Relaxed surfaces of NbZr2ScFe8 (R3m)

Miller indices refer to the conventional cell with roughly a = 5.0 Å, c = 24.3 Å. A slab's termination, or an adsorbate's site, needn't be the most stable one. Unless it was free, the lattice is the bulk crystal's, which may come from another functional.

A (0001) slab (16 Fe, 2 Nb, 2 Sc and 4 Zr atoms, net moment 30.8 μB), relaxed in r2SCAN+rVV10 with the first 8 atoms held:
24
Lattice="4.9554 0 0 -2.4777 4.2915 0 0 0 29.6639" pbc="T T F"
Fe 0 0 12.026
Zr 0 2.861 12.56
Fe 1.238 0.715 14.073
Fe 3.717 0.715 14.073
Fe 2.478 2.862 14.073
Sc 0 2.861 15.59
Fe 2.478 1.43 16.07
Nb 0 0 16.552
Sc 0 0 7.443
Fe 0 2.861 7.985
Nb 2.478 1.43 8.59
Fe 0 1.417 9.961
Fe -1.251 3.583 9.961
Fe 1.251 3.583 9.961
Zr 2.478 1.43 11.527
Fe 2.478 0.002 18.074
Fe 1.24 2.145 18.074
Fe 3.715 2.145 18.074
Zr 0 0 19.572
Fe 0 2.861 20.112
Zr 2.478 1.43 20.761
Fe 0 1.419 22.095
Fe -1.249 3.582 22.095
Fe 1.249 3.582 22.095

A (01-12) slab (24 Fe, 3 Nb, 3 Sc and 6 Zr atoms, net moment 47.4 μB), relaxed in r2SCAN+rVV10 with the first 12 atoms held:
36
Lattice="4.9554 0 0 0 8.5814 0 0 0 25.6376" pbc="T T F"
Fe 1.24 0.693 11.546
Fe 3.715 0.693 11.546
Fe 2.478 2.86 11.555
Fe 1.24 5.029 11.563
Fe 3.716 5.029 11.563
Fe 0 7.149 11.554
Zr 0 2.886 13.081
Nb 2.478 7.127 13.064
Fe 2.478 4.314 13.585
Fe 0 8.558 13.571
Zr 2.478 1.403 14.074
Sc 0 5.744 14.092
Fe 0 4.283 7.542
Fe 1.222 2.113 7.583
Fe 3.734 2.113 7.583
Fe 1.239 6.483 7.574
Fe 3.716 6.483 7.574
Fe 2.478 8.57 7.625
Zr 2.478 4.316 8.893
Nb 0 8.559 8.941
Fe 2.478 1.413 9.547
Fe 0 5.741 9.529
Zr 0 2.846 10.035
Sc 2.478 7.162 10.059
Fe 0 1.417 15.635
Fe 1.25 3.592 15.639
Fe 3.705 3.592 15.639
Fe 2.478 5.709 15.601
Fe 1.234 7.854 15.596
Fe 3.721 7.854 15.596
Nb 0 5.692 16.977
Zr 2.478 1.45 17.113
Fe 0 2.886 17.65
Fe 2.478 7.122 17.604
Zr 0 8.463 18.071
Sc 2.478 4.382 18.188

A (10-11) slab (24 Fe, 3 Nb, 3 Sc and 6 Zr atoms, net moment 45.7 μB), relaxed in r2SCAN+rVV10 with the first 12 atoms held:
36
Lattice="4.9554 0 0 -2.4777 8.2159 0 0 0 26.8803" pbc="T T F"
Fe -2.478 8.214 11.726
Zr 2.478 3.707 12.523
Fe 0 2.218 12.788
Fe -1.238 6.373 12.778
Fe 1.238 6.373 12.778
Nb 2.478 0.723 13.051
Fe 0 4.481 13.839
Sc 0 0.025 14.627
Fe 1.237 2.591 14.898
Fe 3.718 2.591 14.898
Fe 0 6.747 14.89
Zr 2.478 5.256 15.154
Fe 0 7.498 7.642
Zr 0 2.96 8.241
Fe 2.478 1.436 8.581
Fe -1.212 5.619 8.596
Fe 1.212 5.619 8.596
Nb 2.478 8.172 8.889
Fe 2.478 3.723 9.57
Sc 0 7.477 10.437
Fe 1.234 1.846 10.654
Fe 3.721 1.846 10.654
Fe 2.478 5.993 10.657
Zr 0 4.482 10.924
Fe 2.478 0.744 15.959
Zr 0 4.468 16.738
Fe 2.478 2.966 16.996
Fe -1.225 7.127 17.033
Fe 1.225 7.127 17.033
Nb 0 1.468 17.245
Fe 2.478 5.252 18.088
Sc 2.478 0.818 18.958
Fe 1.224 3.367 18.999
Fe 3.731 3.367 18.999
Fe 2.478 7.532 19.025
Zr 0 5.965 19.397

A (10-14) slab (24 Fe, 3 Nb, 3 Sc and 6 Zr atoms, net moment 46.3 μB), relaxed in r2SCAN+rVV10 with the first 12 atoms held:
36
Lattice="4.9554 0 0 0 9.9094 0 0 0 24.6626" pbc="T T F"
Sc 2.478 4.974 11.004
Zr 2.478 9.886 11.034
Fe 0 1.237 11.894
Fe 0 3.735 11.879
Fe 0 6.191 11.895
Fe 0 8.651 11.909
Zr 2.478 2.499 12.754
Nb 2.478 7.411 12.784
Fe 1.24 4.975 13.632
Fe 3.716 4.975 13.632
Fe 1.237 9.889 13.659
Fe 3.718 9.889 13.659
Sc 0 2.614 7.533
Zr 0 7.3 7.619
Fe 2.478 1.267 8.429
Fe 2.478 8.636 8.394
Fe 2.478 3.746 8.485
Fe 2.478 6.182 8.463
Zr 0 0.001 9.238
Nb 0 4.953 9.386
Fe 1.23 2.488 10.129
Fe 3.726 2.488 10.129
Fe 1.238 7.418 10.169
Fe 3.717 7.418 10.169
Zr 0 2.502 14.512
Sc 0 7.406 14.49
Fe 2.478 1.202 15.413
Fe 2.478 3.717 15.437
Fe 2.478 6.211 15.428
Fe 2.478 8.675 15.4
Nb 0 9.886 16.17
Zr 0 4.98 16.367
Fe 1.202 2.376 17.064
Fe 3.754 2.376 17.064
Fe 1.2 7.539 17.061
Fe 3.756 7.539 17.061

A (01-15) slab (32 Fe, 4 Nb, 4 Sc and 8 Zr atoms, net moment 60.4 μB), relaxed in r2SCAN+rVV10 with the first 18 atoms held:
48
Lattice="4.9554 0 0 2.4777 10.7988 0 0 0 27.6431" pbc="T T F"
Zr 4.955 3.428 11.923
Fe 4.955 7.953 12.104
Zr 2.478 1.681 12.288
Fe 2.478 4.563 12.925
Fe 3.715 9.926 12.893
Fe 6.196 9.926 12.893
Nb 2.478 7.367 13.496
Fe 4.955 1.133 13.713
Sc 4.955 5.699 13.93
Fe 1.238 3.141 14.534
Fe 3.717 3.141 14.534
Fe 4.955 8.503 14.502
Zr 2.478 0.586 15.138
Fe 2.478 5.11 15.32
Zr 2.478 9.638 15.503
Fe 4.955 1.72 16.14
Fe 3.718 7.083 16.108
Fe 6.193 7.083 16.108
Sc 2.478 0.636 7.558
Fe 2.478 3.479 8.182
Fe 3.733 8.906 8.229
Fe 6.177 8.906 8.229
Zr 2.478 6.305 8.664
Fe 4.955 0.024 8.939
Zr 4.955 4.431 9.038
Fe 1.246 1.968 9.695
Fe 3.71 1.968 9.695
Fe 4.955 7.347 9.669
Nb 4.955 10.204 10.287
Fe 2.478 3.996 10.495
Sc 2.478 8.53 10.722
Fe 4.955 0.551 11.308
Fe 3.712 5.979 11.287
Fe 6.199 5.979 11.287
Nb 4.955 4.538 16.682
Fe 4.955 9.08 16.942
Sc 2.478 2.867 17.075
Fe 1.23 0.29 17.735
Fe 3.725 0.29 17.735
Fe 2.478 5.673 17.716
Zr 2.478 8.621 18.432
Fe 4.955 2.262 18.543
Zr 4.955 6.736 18.762
Fe 1.239 4.194 19.252
Fe 3.716 4.194 19.252
Fe 4.955 9.642 19.317
Nb 2.478 1.673 19.659
Fe 2.478 6.205 20.036

A (11-26) slab (40 Fe, 5 Nb, 5 Sc and 10 Zr atoms, net moment 77 μB), relaxed in r2SCAN+rVV10 with the first 22 atoms held:
60
Lattice="8.583 0 0 2.861 9.4874 0 0 0 24.799" pbc="T T F"
Fe 2.147 0.627 10.668
Fe 6.438 0.625 10.671
Fe 2.861 3.018 10.681
Fe 3.576 5.411 10.695
Fe 7.867 5.412 10.694
Fe 4.291 7.761 10.681
Nb 7.152 8.172 10.933
Zr 5.722 3.473 10.96
Fe 2.859 9.467 11.726
Fe 10.014 4.764 11.751
Zr 4.291 1.269 12.516
Sc 5.722 6.058 12.543
Fe 7.152 1.724 12.794
Fe 3.576 4.117 12.807
Fe 7.867 4.117 12.808
Fe 8.583 6.467 12.794
Fe 5.008 8.819 12.783
Fe 9.299 8.82 12.781
Nb 2.861 6.878 13.046
Zr 1.43 2.179 13.073
Fe 7.151 8.172 13.839
Fe 5.723 3.47 13.864
Fe 8.57 2.462 7.646
Fe 10.071 7.442 7.648
Zr 4.358 3.863 8.25
Sc 5.74 8.622 8.21
Fe 2.118 1.935 8.601
Fe 6.449 1.948 8.622
Fe 7.15 4.273 8.611
Fe 3.556 6.711 8.607
Fe 7.883 6.736 8.645
Fe 8.58 9.031 8.652
Zr 9.987 4.781 8.775
Nb 11.418 9.469 8.913
Fe 4.285 1.282 9.622
Fe 5.725 6.053 9.624
Zr 8.593 2.591 10.436
Sc 10.01 7.322 10.459
Sc 9.998 4.77 14.598
Zr 2.866 9.459 14.618
Fe 2.865 0.408 14.934
Fe 3.597 2.82 14.931
Fe 7.86 2.818 14.918
Fe 4.315 5.169 14.895
Fe 5.02 7.54 14.9
Fe 9.301 7.527 14.889
Nb 7.143 5.594 15.132
Zr 5.712 0.88 15.19
Fe 1.441 2.16 15.983
Fe 2.879 6.882 15.957
Zr 7.177 8.132 16.782
Fe 7.91 1.488 16.94
Sc 5.801 3.473 16.911
Fe 8.63 3.897 16.907
Fe 5.035 6.244 16.929
Fe 9.338 6.228 16.923
Fe 10.044 8.602 16.944
Fe 3.557 1.51 16.986
Nb 2.886 4.336 17.039
Zr 4.269 9.027 17.304

A (1 0 -1 10) slab (40 Fe, 5 Nb, 5 Sc and 10 Zr atoms, net moment 77.1 μB), relaxed in r2SCAN+rVV10 with the first 23 atoms held:
60
Lattice="4.9554 0 0 0 16.4344 0 0 0 24.8145" pbc="T T F"
Zr 2.478 6.708 10.451
Fe 1.24 4.095 10.711
Fe 3.715 4.095 10.711
Fe 0 8.215 10.691
Fe 1.24 12.337 10.67
Fe 3.716 12.337 10.67
Fe 2.478 16.432 10.692
Zr 2.478 9.723 10.931
Nb 0 1.48 10.977
Fe 2.478 14.203 11.725
Fe 0 5.964 11.769
Sc 2.478 2.252 12.518
Zr 0 10.443 12.564
Fe 0 3.733 12.805
Fe 1.237 7.83 12.824
Fe 3.718 7.83 12.824
Fe 2.478 11.951 12.804
Fe 1.238 16.072 12.782
Fe 3.717 16.072 12.782
Zr 0 13.459 13.043
Nb 2.478 5.216 13.089
Fe 0 1.504 13.838
Fe 2.478 9.7 13.881
Fe 2.478 6.711 7.623
Fe 0 14.912 7.682
Sc 2.478 11.221 8.196
Zr 0 2.886 8.297
Fe 2.478 4.48 8.603
Fe 1.271 8.587 8.616
Fe 3.685 8.587 8.616
Fe 0 12.762 8.615
Fe 1.211 0.36 8.658
Fe 3.745 0.36 8.658
Zr 0 5.981 8.787
Nb 2.478 14.238 8.913
Fe 0 10.466 9.615
Fe 2.478 2.229 9.654
Sc 0 14.961 10.448
Sc 0 5.973 14.622
Zr 2.478 14.206 14.615
Fe 1.227 3.372 14.916
Fe 3.728 3.372 14.916
Fe 2.478 7.468 14.902
Fe 1.247 11.539 14.933
Fe 3.709 11.539 14.933
Fe 0 15.693 14.92
Zr 2.478 0.782 15.158
Nb 0 8.946 15.18
Fe 2.478 5.236 15.963
Fe 0 13.418 15.988
Zr 0 1.481 16.827
Fe 1.222 7.104 16.9
Fe 3.733 7.104 16.9
Sc 2.478 9.644 16.883
Fe 2.478 2.995 16.97
Fe 0 11.195 16.952
Fe 1.242 15.246 16.969
Fe 3.713 15.246 16.969
Nb 2.478 12.672 17.07
Zr 0 4.529 17.289

A (10-17) slab (32 Fe, 4 Nb, 4 Sc and 8 Zr atoms, net moment 61.1 μB), relaxed in r2SCAN+rVV10 with the first 19 atoms held:
48
Lattice="4.9554 0 0 -2.4777 12.8734 0 0 0 25.2619" pbc="T T F"
Nb 0 9.52 10.721
Fe 2.478 5.736 10.85
Fe -1.24 12.142 10.888
Fe 1.24 12.142 10.888
Zr 0 1.889 11.06
Fe 2.478 3.337 11.545
Zr 0 4.785 12.028
Fe 2.478 0.94 12.238
Fe -1.238 7.406 12.2
Fe 1.238 7.406 12.2
Sc 2.478 10.028 12.368
Fe 0 11.442 12.894
Nb 2.478 12.858 13.418
Fe 0 9.074 13.547
Fe 1.24 2.607 13.585
Fe 3.715 2.607 13.585
Zr 2.478 5.227 13.757
Fe 0 6.675 14.242
Zr 2.478 8.123 14.725
Fe 0 4.952 7.694
Fe 0 2.399 8.184
Nb 2.478 6.108 8.208
Fe -1.212 8.797 8.274
Fe 1.212 8.797 8.274
Zr 0 11.38 8.334
Fe 0 0.021 8.877
Zr 2.478 1.48 9.278
Fe 1.229 4.046 9.502
Fe 3.726 4.046 9.502
Fe 2.478 10.497 9.523
Sc 0 6.704 9.705
Fe 2.478 8.123 10.209
Fe 0 4.281 14.93
Fe -1.232 10.736 14.929
Fe 1.232 10.736 14.929
Sc 2.478 0.457 15.049
Fe 0 1.901 15.568
Nb 2.478 3.289 16.016
Fe 1.265 5.917 16.26
Fe 3.69 5.917 16.26
Fe 2.478 12.395 16.274
Zr 0 8.517 16.509
Fe 2.478 9.979 16.942
Fe 1.256 1.271 17.497
Fe 3.7 1.271 17.497
Fe 2.478 7.61 17.529
Zr 0 11.504 17.468
Sc 0 3.886 17.71

A (11-20) slab (40 Fe, 5 Nb, 5 Sc and 10 Zr atoms, net moment 75.3 μB), relaxed in r2SCAN+rVV10 with the first 24 atoms held:
60
Lattice="8.5814 0 0 -2.8615 8.0919 0 0 0 26.1511" pbc="T T F"
Fe 5.744 0.513 11.218
Zr 2.834 1.002 11.218
Fe 7.149 2.528 11.218
Zr 2.886 4.055 11.218
Fe -0.024 4.545 11.218
Sc 5.744 5.066 11.218
Fe 1.429 6.575 11.218
Nb 5.696 8.084 11.218
Fe 0.693 2.52 12.458
Fe 5.029 2.537 12.458
Fe -0.738 6.566 12.455
Fe 3.598 6.583 12.456
Zr 4.317 0.009 13.696
Fe 1.407 0.499 13.696
Sc 7.174 1.02 13.696
Fe 2.86 2.529 13.696
Nb 7.127 4.038 13.696
Fe 4.314 4.559 13.696
Zr 1.403 5.048 13.696
Fe 5.718 6.574 13.696
Fe 0.693 2.52 14.933
Fe 5.029 2.537 14.934
Fe -0.738 6.566 14.936
Fe 3.598 6.583 14.935
Fe 5.127 2.634 7.587
Fe 0.588 2.664 7.605
Fe -0.76 6.379 7.602
Fe 3.57 6.531 7.577
Zr 4.258 0.047 8.663
Fe 1.419 0.498 8.738
Sc 7.211 0.964 8.658
Fe 2.864 2.531 8.72
Zr 1.473 5.031 8.693
Fe 4.325 4.558 8.769
Fe 5.717 6.55 8.794
Nb 7.132 4.038 8.856
Fe 0.703 2.503 9.972
Fe 5.02 2.506 9.961
Fe -0.715 6.579 9.976
Fe 3.581 6.6 9.96
Sc 5.703 5.103 16.112
Nb 8.543 0.023 16.181
Fe 5.756 0.508 16.216
Zr 2.848 0.984 16.164
Fe 7.15 2.527 16.178
Zr 2.87 4.048 16.176
Fe -0.015 4.544 16.155
Fe 1.434 6.555 16.196
Fe 0.692 2.544 17.429
Fe -0.694 6.533 17.434
Fe 5.043 2.515 17.454
Fe 3.537 6.601 17.469
Nb 7.054 4.12 18.439
Fe 1.427 0.482 18.474
Fe 2.878 2.502 18.537
Fe 5.728 6.599 18.489
Fe 4.279 4.546 18.556
Zr 1.437 8.04 18.64
Sc 7.267 1.081 18.715
Zr 1.348 4.912 18.69

A (01-18) slab (40 Fe, 5 Nb, 5 Sc and 10 Zr atoms, net moment 74.7 μB), relaxed in r2SCAN+rVV10 with the first 24 atoms held:
60
Lattice="4.9554 0 0 0 14.015 0 0 0 26.1905" pbc="T T F"
Fe 0 4.377 11.237
Fe 2.478 7.867 11.22
Fe 0 11.386 11.238
Fe 2.478 0.89 11.258
Sc 0 1.765 12.498
Nb 2.478 3.488 12.457
Fe 1.24 6.117 12.458
Fe 3.715 6.117 12.458
Zr 0 8.742 12.455
Zr 2.478 10.526 12.5
Fe 1.238 13.152 12.498
Fe 3.717 13.152 12.498
Fe 2.478 0.873 13.715
Fe 0 4.363 13.698
Fe 2.478 7.881 13.716
Fe 0 11.4 13.736
Fe 1.237 2.613 14.935
Fe 3.718 2.613 14.935
Zr 2.478 5.238 14.932
Nb 0 13.999 14.935
Zr 0 7.022 14.978
Fe 1.24 9.647 14.975
Fe 3.716 9.647 14.975
Sc 2.478 12.275 14.975
Sc 0 8.733 7.432
Zr 0 1.695 7.495
Zr 2.478 3.573 7.543
Fe 1.229 13.097 7.626
Fe 3.726 13.097 7.626
Fe 1.223 6.154 7.702
Fe 3.733 6.154 7.702
Nb 2.478 10.498 7.753
Fe 2.478 0.908 8.698
Fe 0 4.353 8.747
Fe 2.478 7.924 8.727
Fe 0 11.33 8.719
Zr 0 0.028 10.028
Fe 1.242 2.634 9.989
Fe 3.713 2.634 9.989
Sc 2.478 5.272 10.035
Nb 0 7.017 9.962
Fe 1.226 9.605 9.989
Fe 3.729 9.605 9.989
Zr 2.478 12.286 10.037
Fe 2.478 0.861 16.188
Fe 0 4.363 16.216
Fe 2.478 7.893 16.222
Fe 0 11.377 16.195
Nb 2.478 10.524 17.323
Fe 1.247 6.146 17.445
Fe 3.709 6.146 17.445
Fe 1.249 13.101 17.39
Fe 3.706 13.101 17.39
Zr 0 1.654 17.454
Zr 2.478 3.542 17.488
Sc 0 8.708 17.547
Fe 0 11.37 18.545
Fe 2.478 0.835 18.569
Fe 0 4.363 18.593
Fe 2.478 8.038 18.566

A (02-21) slab (40 Fe, 5 Nb, 5 Sc and 10 Zr atoms, net moment 78 μB), relaxed in r2SCAN+rVV10 with the first 20 atoms held:
60
Lattice="4.9554 0 0 -2.4777 16.244 0 0 0 25.8203" pbc="T T F"
Fe 2.478 15.487 11.238
Zr 0 3.805 11.641
Fe 2.478 5.313 11.774
Fe -1.238 13.435 11.775
Fe 1.238 13.435 11.775
Sc 0 6.824 11.908
Fe 0 11.332 12.307
Nb 0 15.841 12.705
Fe 0 1.109 12.841
Fe -1.237 9.231 12.838
Fe 1.237 9.231 12.838
Zr 2.478 2.616 12.972
Fe 2.478 7.176 13.375
Zr 2.478 11.738 13.779
Fe 1.238 5.124 13.912
Fe 3.717 5.124 13.912
Fe 0 13.246 13.911
Sc 2.478 14.757 14.045
Fe 0 3.021 14.444
Nb 0 7.53 14.843
Fe -1.283 13.983 7.622
Fe 1.283 13.983 7.622
Fe 2.478 11.727 8.046
Fe 2.478 1.42 8.539
Zr 0 3.065 8.644
Fe -1.256 9.627 8.637
Fe 1.256 9.627 8.637
Nb 0 0.036 8.658
Fe 0 7.552 9.161
Zr 0 12.101 9.348
Fe 2.478 13.609 9.636
Fe 1.213 5.483 9.674
Fe 3.742 5.483 9.674
Sc 0 15.135 9.822
Fe 2.478 3.412 10.113
Nb 2.478 7.857 10.464
Fe 1.241 1.327 10.702
Fe 3.714 1.327 10.702
Fe 0 9.429 10.708
Zr 2.478 10.925 10.834
Fe 1.233 0.937 14.971
Fe 3.723 0.937 14.971
Fe 2.478 9.055 14.962
Zr 0 10.57 15.098
Fe 0 15.105 15.511
Zr 2.478 3.403 15.892
Fe 0 4.917 16.055
Fe -1.222 13.055 16.07
Fe 1.222 13.055 16.07
Sc 2.478 6.472 16.272
Fe 2.478 10.976 16.613
Nb 2.478 15.455 16.834
Fe -1.204 8.902 17.035
Fe 1.204 8.902 17.035
Fe 2.478 0.735 17.098
Zr 0 2.188 17.206
Fe 0 6.866 17.488
Zr 0 11.318 18.068
Fe 2.478 12.947 18.134
Sc 0 14.445 18.316

A (11-23) slab (40 Fe, 5 Nb, 5 Sc and 10 Zr atoms, net moment 75.8 μB), relaxed in r2SCAN+rVV10 with the first 24 atoms held:
60
Lattice="8.5814 0 0 1.4308 8.4629 0 0 0 26.4177" pbc="T T F"
Fe 5.744 4.107 11.069
Fe 2.123 8.347 11.055
Fe 6.459 8.339 11.07
Zr 2.834 3.873 11.498
Fe 2.86 0.967 11.654
Zr 4.317 6.524 11.81
Fe 0.693 2.058 12.238
Fe 1.407 6.29 12.241
Fe 5.029 2.051 12.254
Sc 7.174 6.041 12.698
Fe 7.149 3.144 12.838
Nb 7.127 0.246 12.98
Fe 5.029 4.228 13.439
Fe 9.274 4.237 13.424
Fe 5.744 8.459 13.438
Zr 2.834 8.226 13.867
Fe 2.86 5.32 14.023
Zr 2.886 2.414 14.18
Fe 8.558 2.179 14.61
Fe 5.029 6.403 14.623
Fe 9.274 6.411 14.607
Sc 5.744 1.931 15.067
Fe 7.149 7.496 15.207
Nb 7.127 4.598 15.349
Fe 1.973 1.712 7.605
Fe 6.569 1.734 7.625
Fe 2.676 6.207 7.601
Sc 8.501 5.799 7.864
Fe 8.548 2.898 8.239
Nb 8.569 0.008 8.448
Fe 2.081 4.016 8.706
Fe 6.472 3.985 8.748
Fe 7.226 8.241 8.746
Zr 4.372 7.902 9.051
Zr 4.304 2.228 9.313
Fe 4.274 5.093 9.272
Fe 1.431 1.929 9.895
Fe 2.118 6.151 9.878
Fe 6.487 6.15 9.873
Sc 7.141 1.717 10.386
Fe 8.584 7.247 10.483
Nb 8.553 4.389 10.617
Fe 3.576 0.097 15.816
Fe 7.853 0.118 15.789
Fe 4.325 4.356 15.818
Zr 1.397 4.098 16.206
Fe 1.416 1.205 16.39
Zr 2.878 6.764 16.545
Fe 3.583 2.286 16.993
Fe 7.87 2.256 17.029
Fe 8.556 6.541 17.017
Nb 5.587 0.506 17.534
Fe 5.76 3.357 17.488
Sc 5.767 6.239 17.595
Fe 3.568 4.412 18.117
Fe 7.907 4.41 18.068
Fe 2.768 0.248 18.166
Zr 8.43 0.058 18.522
Fe 1.473 5.513 18.599
Zr 1.561 2.669 18.877
